Relaxed structures: Pm-3m RbAu(110) on Pm-3m BaSnO3(110)

1 cell of RbAu(110) on 1 of BaSnO3(110), with [001] along [001]; the film is strained by +1.9% and +1.9% in the plane and −0.9% along its normal. The learned potential PET-MAD placed the film on the substrate, for up to three pairs of terminations. DFT then relaxed up to 6 Å on each side of the interface, with the rest of the substrate held and the rest of the film rigid, and the same atoms of each slab alone.

The interface (8 Au, 7 Ba, 21 O, 8 Rb and 7 Sn atoms), relaxed in r2SCAN+rVV10:
51
Lattice="4.1233 0 0 0 5.8312 0 0 0 56" pbc="T T F"
O 2.063 4.471 7.354
Ba 0.001 5.684 8.363
O 0.001 2.621 8.506
Sn 2.063 2.974 8.603
O 2.062 1.304 9.802
O 2.058 4.23 10.174
O 4.123 0.017 11.433
Sn 2.061 5.826 11.437
Ba 4.121 2.889 11.484
O 2.062 1.458 12.906
O 2.062 4.373 12.906
Ba 0 0 14.364
O 0 2.916 14.364
Sn 2.062 2.916 14.364
O 2.062 1.458 15.822
O 2.062 4.373 15.822
O 0 0 17.28
Sn 2.062 0 17.28
Ba 0 2.916 17.28
O 2.062 1.458 18.738
O 2.062 4.373 18.738
Ba 0 0 20.195
O 0 2.916 20.195
Sn 2.062 2.916 20.195
O 2.062 1.458 21.653
O 2.062 4.373 21.653
O 0 0.02 23.117
Ba 0 2.906 23.117
Sn 2.062 5.829 23.109
O 2.062 4.3 24.46
O 2.062 1.393 24.672
O 0.001 2.793 25.995
Sn 2.062 2.963 26.049
Ba 0.001 5.785 25.974
O 2.063 4.52 27.263
Au 2.063 1.287 28.406
Rb 0.002 3.963 29.011
Rb 0.006 1.201 31.589
Au 2.067 4.139 31.799
Au 2.068 1.218 34.486
Rb 0.006 4.134 34.486
Rb 0.006 1.218 37.323
Au 2.068 4.134 37.323
Au 2.068 1.218 40.16
Rb 0.006 4.134 40.16
Rb 0.006 1.218 42.996
Au 2.068 4.134 42.996
Rb 0.003 4.136 45.783
Au 2.064 1.222 45.853
Au 2.06 4.144 48.503
Rb 0.003 1.225 48.676

The strained slab of Pm-3m RbAu(110) alone (8 Au and 8 Rb atoms), relaxed in r2SCAN+rVV10:
16
Lattice="4.1233 0 0 0 5.8312 0 0 0 33.6" pbc="T T F"
Rb 0.016 4.122 6.865
Au 2.071 1.211 7.038
Au 2.075 4.123 9.688
Rb 0.016 1.206 9.758
Au 2.079 1.204 12.545
Rb 0.017 4.12 12.545
Rb 0.017 1.204 15.382
Au 2.079 4.12 15.382
Au 2.079 1.204 18.218
Rb 0.017 4.12 18.218
Rb 0.017 1.204 21.055
Au 2.079 4.12 21.055
Rb 0.013 4.122 23.841
Au 2.075 1.208 23.912
Au 2.07 4.13 26.562
Rb 0.014 1.211 26.735
